Relaxed point defects in SrPdIn4 (Cmcm)

Each is one defect in a periodic cell, named by the atoms that it adds and removes. Nearby atoms may have rearranged, and its site needn't be the most stable one. Unless it was free, the lattice is the bulk crystal's, which may come from another functional.

One Sr vacancy (In32Pd8Sr7), relaxed in r2SCAN:
47
Lattice="-2.2917 8.5981 -7.5156 4.5833 -17.1961 0 -11.4583 8.5981 0" pbc="T T T"
In -4.581 0 -7.507
In -11.43 8.573 -7.477
In -6.91 8.569 -7.459
In -2.315 -5.423 -7.134
In -4.568 3.191 -7.14
In -9.169 3.285 -7.094
In -11.464 11.755 -7.123
In 0.001 -7.417 -5.637
Pd -4.597 -4.773 -5.637
Pd -0.056 -4.757 -5.637
Sr -6.875 -2.144 -5.637
Sr -2.308 -2.135 -5.637
In -6.9 1.182 -5.637
In -2.286 1.198 -5.637
Pd -6.823 3.843 -5.637
Pd -2.287 3.883 -5.637
Sr -4.572 6.463 -5.637
In -9.179 9.673 -5.637
In -9.169 3.285 -4.179
In -11.464 11.755 -4.15
In -2.315 -5.423 -4.14
In -4.568 3.191 -4.133
In -4.581 0 -3.766
In -11.43 8.573 -3.796
In -6.91 8.569 -3.815
In 2.283 -8.591 -3.749
In 0.109 -3.109 -3.465
In -6.969 5.478 -3.45
In -4.575 -3.198 -3.355
In 2.286 -11.771 -3.341
In -0.006 -9.797 -1.876
Sr -4.596 -6.466 -1.851
Sr 0.009 -6.459 -1.913
Pd -6.873 -3.875 -1.908
Pd -2.288 -3.867 -1.888
In -2.298 -1.199 -1.882
Sr -6.888 2.132 -1.907
Pd -9.165 4.723 -1.85
Pd -4.58 4.731 -1.87
In -9.159 7.403 -1.925
In -6.867 -1.195 -1.833
Sr -2.283 2.139 -1.845
In -0.005 -3.173 -0.417
In -6.866 5.4 -0.403
In 2.401 -11.707 -0.293
In -4.678 -3.12 -0.308
In -0.008 0.007 -0.009

One Pd vacancy (In32Pd7Sr8), relaxed in r2SCAN:
47
Lattice="-2.2917 8.5981 -7.5156 4.5833 -17.1961 0 -11.4583 8.5981 0" pbc="T T T"
In -4.582 -0.038 -7.509
In -11.444 8.609 -7.498
In -6.888 8.623 -7.445
In -2.328 -5.428 -7.105
In -9.182 3.207 -7.129
In -4.579 3.202 -7.127
In -11.439 11.761 -7.111
In 0.045 -7.38 -5.637
Pd -0.029 -4.705 -5.637
Sr -6.895 -2.121 -5.637
Sr -2.249 -2.121 -5.637
In -6.879 1.199 -5.637
In -2.338 1.195 -5.637
Pd -6.882 3.882 -5.637
Pd -2.266 3.869 -5.637
Sr -9.161 6.547 -5.637
Sr -4.596 6.491 -5.637
In -9.178 10.129 -5.637
In -2.328 -5.428 -4.168
In -11.439 11.761 -4.163
In -9.182 3.207 -4.144
In -4.579 3.202 -4.146
In -4.582 -0.038 -3.764
In -11.444 8.609 -3.776
In -6.888 8.623 -3.829
In 2.29 -8.619 -3.737
In -4.575 -3.267 -3.452
In 2.276 -11.793 -3.363
In 0.033 -3.203 -3.355
In -6.876 5.409 -3.349
In -0.016 -9.809 -1.897
Sr -0.01 -6.499 -1.875
Pd -6.849 -3.887 -1.92
Pd -2.305 -3.888 -1.915
In -2.308 -1.211 -1.86
Sr -6.876 2.101 -1.926
Sr -2.302 2.099 -1.883
In -9.143 7.39 -1.922
Sr -4.584 -6.497 -1.832
In -6.852 -1.208 -1.835
Pd -9.141 4.711 -1.838
Pd -4.597 4.71 -1.843
In 2.325 -11.801 -0.402
In -4.584 -3.189 -0.408
In -0.016 -3.195 -0.395
In -6.866 5.331 -0.306
In -0.002 -0.021 -0.02
